Relaxed structures: Si0.03125Ge0.96875/Si0.4375Ge0.5625 on Si0.5Ge0.5(001)

Each layer is strained to the substrate's lattice, and an alloy is one quasirandom cell.

A superlattice of the two layers (Ge73Si23), relaxed in r2SCAN:
96
Lattice="7.8362 0 0 0 7.8362 0 0 0 33.7975" pbc="T T T"
Ge 3.919 0.016 0.711
Ge 3.924 3.904 0.691
Ge 7.831 3.925 0.685
Si 0 7.831 0.696
Ge 1.957 3.92 2.12
Ge 5.879 3.921 2.13
Ge 1.929 7.834 2.11
Ge 5.908 7.834 2.111
Ge 1.953 1.957 3.551
Ge 5.884 1.956 3.553
Ge 1.955 5.88 3.553
Ge 5.881 5.881 3.557
Ge 0.001 1.96 4.992
Ge 3.918 1.955 4.982
Ge 0.001 5.876 4.991
Ge 3.918 5.881 4.986
Ge 0.001 -0.001 6.423
Ge 3.917 0 6.422
Ge 0 3.918 6.424
Ge 3.918 3.917 6.423
Ge 1.959 0 7.855
Ge 5.877 0 7.854
Ge 1.955 3.918 7.86
Ge 5.881 3.918 7.86
Ge 1.954 1.955 9.29
Ge 5.882 1.956 9.291
Ge 1.954 5.88 9.291
Ge 5.881 5.88 9.292
Ge 0.001 1.932 10.737
Ge 3.917 1.96 10.714
Ge 0.001 5.903 10.738
Ge 3.917 5.875 10.716
Si 0 0 12.14
Ge 3.918 0.001 12.142
Ge 0.001 3.917 12.146
Ge 3.916 3.916 12.151
Ge 1.931 0 13.545
Ge 5.905 0 13.545
Ge 1.955 3.916 13.586
Ge 5.881 3.916 13.577
Ge 1.953 1.943 15.005
Ge 5.882 1.948 14.997
Ge 1.949 5.892 14.999
Ge 5.886 5.886 14.991
Ge 3.921 1.948 16.43
Ge 7.832 1.926 16.444
Ge 3.921 5.888 16.413
Ge 7.832 5.906 16.442
Ge 0 3.916 17.838
Ge 3.918 3.926 17.846
Ge 3.943 7.828 17.87
Si 7.813 7.834 17.856
Ge 1.926 7.816 19.246
Si 5.909 7.817 19.236
Ge 1.95 3.939 19.279
Ge 5.885 3.938 19.276
Si 5.912 5.917 20.621
Ge 1.952 1.949 20.688
Ge 5.885 1.917 20.656
Si 1.926 5.888 20.651
Si 3.927 1.946 22.033
Ge 3.927 5.891 21.975
Si 7.829 5.912 21.999
Si 7.828 1.927 22.058
Ge 3.918 0.015 23.428
Ge 3.95 3.904 23.399
Ge 7.805 3.934 23.369
Si 7.835 7.822 23.398
Ge 1.946 3.94 24.795
Si 5.891 3.94 24.793
Si 1.926 7.813 24.768
Si 5.909 7.814 24.767
Ge 5.916 1.951 26.144
Si 1.949 5.914 26.144
Si 5.886 5.885 26.116
Ge 1.92 1.919 26.175
Ge 3.926 5.892 27.495
Ge 7.827 5.912 27.523
Ge 3.927 1.947 27.557
Si 7.826 1.925 27.582
Si 7.805 0.012 28.947
Ge 0 3.904 28.917
Ge 3.918 3.938 28.948
Ge 3.95 7.819 28.978
Ge 1.922 7.813 30.338
Si 5.913 7.813 30.347
Ge 1.944 3.943 30.369
Ge 5.892 3.943 30.368
Si 1.918 5.889 31.749
Si 5.921 5.911 31.73
Ge 1.95 1.949 31.776
Ge 5.887 1.925 31.754
Si 3.923 1.949 33.122
Ge 3.923 5.89 33.067
Si 7.833 5.909 33.114
Si 7.832 1.93 33.154
